Relaxed surfaces of OTa5Ti4 (Immm)

Miller indices refer to the conventional cell with roughly a = 9.8 Å, b = 3.2 Å, c = 10.2 Å. A slab's termination, or an adsorbate's site, needn't be the most stable one. Unless it was free, the lattice is the bulk crystal's, which may come from another functional.

A (101) slab (4 O, 20 Ta and 16 Ti atoms), relaxed in r2SCAN:
40
Lattice="6.2934 0 0 -1.5734 7.1745 0 0 0 29.2444" pbc="T T F"
O 4.735 6.86 7.7
Ti 0.027 1.36 8.643
Ti -0.12 5.923 8.614
Ti 3.255 6.002 8.62
Ta 1.624 3.65 8.805
Ti 3.133 1.249 8.893
Ta 4.662 3.565 8.853
Ta 1.554 6.007 10.922
Ta 4.719 5.989 11.016
Ta 1.55 1.235 11.078
Ta 4.739 1.24 11.053
Ta 0.008 3.616 11.054
Ta 3.137 3.615 11.106
Ti 0.004 5.915 13.245
Ti 3.144 5.913 13.237
Ta 1.567 3.639 13.429
Ta 4.732 3.63 13.434
Ti 0.001 1.217 13.514
Ti 3.145 1.218 13.517
O 1.572 0.183 14.626
O 4.721 0.178 14.619
Ti 1.575 6.318 15.728
Ti 4.719 6.319 15.731
Ta -0.012 3.905 15.811
Ta 3.153 3.897 15.816
Ti 1.576 1.623 16.008
Ti 4.716 1.621 15.999
Ta 1.582 3.92 18.139
Ta 0 1.546 18.228
Ta 4.712 3.919 18.191
Ta -0.019 6.296 18.193
Ta 3.169 6.3 18.167
Ta 3.166 1.529 18.322
Ta 3.095 3.885 20.44
Ta 0.058 3.97 20.392
Ti 1.587 6.285 20.353
Ti 1.464 1.532 20.624
Ti 4.84 1.611 20.631
Ti 4.693 6.175 20.601
O -0.016 0.675 21.545

A (101) slab (4 O, 20 Ta and 16 Ti atoms), relaxed in r2SCAN with the first 14 atoms held:
40
Lattice="6.2934 0 0 -1.5734 7.1745 0 0 0 28.1543" pbc="T T F"
Ti 0 5.926 13.228
Ti 3.147 5.926 13.228
Ta 1.573 3.653 13.421
Ta 4.72 3.653 13.421
Ti 0 1.244 13.532
Ti 3.147 1.244 13.532
O 1.573 0.181 14.622
O 4.72 0.181 14.622
Ti 1.573 6.292 15.712
Ti 4.72 6.292 15.712
Ta 0 3.883 15.823
Ta 3.147 3.883 15.823
Ti 1.573 1.61 16.016
Ti 4.72 1.61 16.016
O 1.555 6.957 7.678
O 4.701 6.957 7.678
Ti -0.022 6.152 8.495
Ti 3.125 6.152 8.495
Ti -0.01 1.423 8.675
Ti 3.137 1.423 8.675
Ta 1.581 3.67 8.865
Ta 4.728 3.67 8.865
Ta 1.568 1.27 11.032
Ta 4.715 1.27 11.032
Ta 1.565 6.046 11.001
Ta 4.711 6.046 11.001
Ta -0.003 3.641 11.091
Ta 3.144 3.641 11.091
Ta 1.578 3.931 18.166
Ta 4.725 3.931 18.166
Ta 0.001 6.297 18.177
Ta 3.148 6.297 18.177
Ta 0.009 1.552 18.301
Ta 3.156 1.552 18.301
Ta 0.009 3.956 20.429
Ta 3.155 3.956 20.429
Ti 1.569 6.252 20.466
Ti 4.716 6.252 20.466
Ti 1.601 1.658 20.559
Ti 4.747 1.658 20.559

A (310) slab (6 O, 30 Ta and 24 Ti atoms), relaxed in r2SCAN:
60
Lattice="8.5879 0 0 2.4434 8.233 0 0 0 26.5523" pbc="T T F"
O 9.328 6.962 7.414
Ti 5.749 0.364 7.529
Ti 1.985 5.407 7.529
Ta 2.939 0.298 7.629
Ta 1.122 2.733 7.629
Ta 3.985 2.974 7.624
Ti 0.066 0.049 7.651
Ta 6.762 2.986 7.689
Ta 4.787 5.633 7.689
Ti 7.581 5.658 7.834
Ti 9.354 6.981 9.744
Ta 7.81 1.495 9.79
Ti 8.805 4.077 9.794
Ta 3.655 7.061 9.79
Ti 6.414 7.281 9.794
Ta 2.104 1.57 9.887
Ta 4.95 1.644 9.853
Ta 2.984 4.278 9.853
O 7.611 5.681 9.903
Ti 5.829 4.35 9.958
Ti 7.61 5.679 12.029
Ta 6.078 0.165 12.094
Ta 0.337 0.252 12.126
Ti 7.045 2.762 12.133
O 5.856 4.37 12.148
Ta 1.887 5.78 12.094
Ti 4.652 5.968 12.133
Ta 3.218 0.304 12.157
Ta 1.207 2.999 12.157
Ti 4.099 3.059 12.208
Ti 5.859 4.373 14.344
Ti 5.306 1.464 14.42
O 4.102 3.062 14.404
Ta 8.751 4.433 14.396
Ti 2.913 4.67 14.42
Ta 6.74 7.128 14.396
Ta 9.62 7.18 14.426
Ta 8.071 1.652 14.459
Ti 2.348 1.753 14.523
Ta 3.88 7.267 14.459
O 2.346 1.751 16.649
Ti 4.129 3.081 16.595
Ta 6.973 3.154 16.7
Ta 5.007 5.788 16.7
Ta 7.854 5.861 16.665
Ti 3.544 0.15 16.759
Ta 6.303 0.37 16.762
Ti 0.604 0.451 16.808
Ti 1.152 3.355 16.759
Ta 2.148 5.937 16.762
Ti 2.377 1.774 18.719
Ta 5.171 1.798 18.863
Ta 3.195 4.446 18.863
Ta 5.972 4.457 18.929
Ta 8.836 4.699 18.924
Ta 7.018 7.134 18.924
Ti 9.892 7.383 18.902
Ti 7.973 2.024 19.023
Ti 4.209 7.068 19.023
O 0.63 0.47 19.139

A (100) slab (6 O, 30 Ta and 24 Ti atoms), relaxed in r2SCAN with the first 20 atoms held:
60
Lattice="6.2934 0 0 0 10.2731 0 0 0 28.404" pbc="T T F"
Ta 1.573 0 12.459
Ta 4.72 0 12.459
Ti 1.573 3.14 12.459
Ti 4.72 3.14 12.459
O 1.573 5.137 12.459
O 4.72 5.137 12.459
Ti 1.573 7.133 12.459
Ti 4.72 7.133 12.459
Ti 0 5.137 13.981
Ti 3.147 5.137 13.981
Ta 0 1.648 14.184
Ta 3.147 1.648 14.184
Ta 0 8.625 14.184
Ta 3.147 8.625 14.184
Ta 1.573 3.489 15.743
Ta 4.72 3.489 15.743
Ta 1.573 6.784 15.743
Ta 4.72 6.784 15.743
Ti 1.573 0 15.945
Ti 4.72 0 15.945
O 0 0 7.438
O 3.147 0 7.438
Ti 0 1.933 7.515
Ti 3.147 1.933 7.515
Ti 0 8.34 7.515
Ti 3.147 8.34 7.515
Ta 0 5.137 7.756
Ta 3.147 5.137 7.756
Ti 1.573 0 8.929
Ti 4.72 0 8.929
Ta 1.573 3.432 9.188
Ta 4.72 3.432 9.188
Ta 1.573 6.841 9.188
Ta 4.72 6.841 9.188
Ta 0 1.633 10.715
Ta 3.147 1.633 10.715
Ta 0 8.64 10.715
Ta 3.147 8.64 10.715
Ti 0 5.137 10.883
Ti 3.147 5.137 10.883
O 0 0 17.403
O 3.147 0 17.403
Ti 0 1.996 17.506
Ti 3.147 1.996 17.506
Ta 0 5.137 17.539
Ta 3.147 5.137 17.539
Ti 0 8.278 17.506
Ti 3.147 8.278 17.506
Ti 1.574 0 18.911
Ti 4.72 0 18.911
Ta 1.573 3.45 19.277
Ta 4.72 3.45 19.277
Ta 1.573 6.823 19.277
Ta 4.72 6.823 19.277
Ta 0 1.598 20.626
Ta 3.147 1.598 20.626
Ta 0 8.675 20.626
Ta 3.147 8.675 20.626
Ti 0 5.137 20.773
Ti 3.147 5.137 20.773
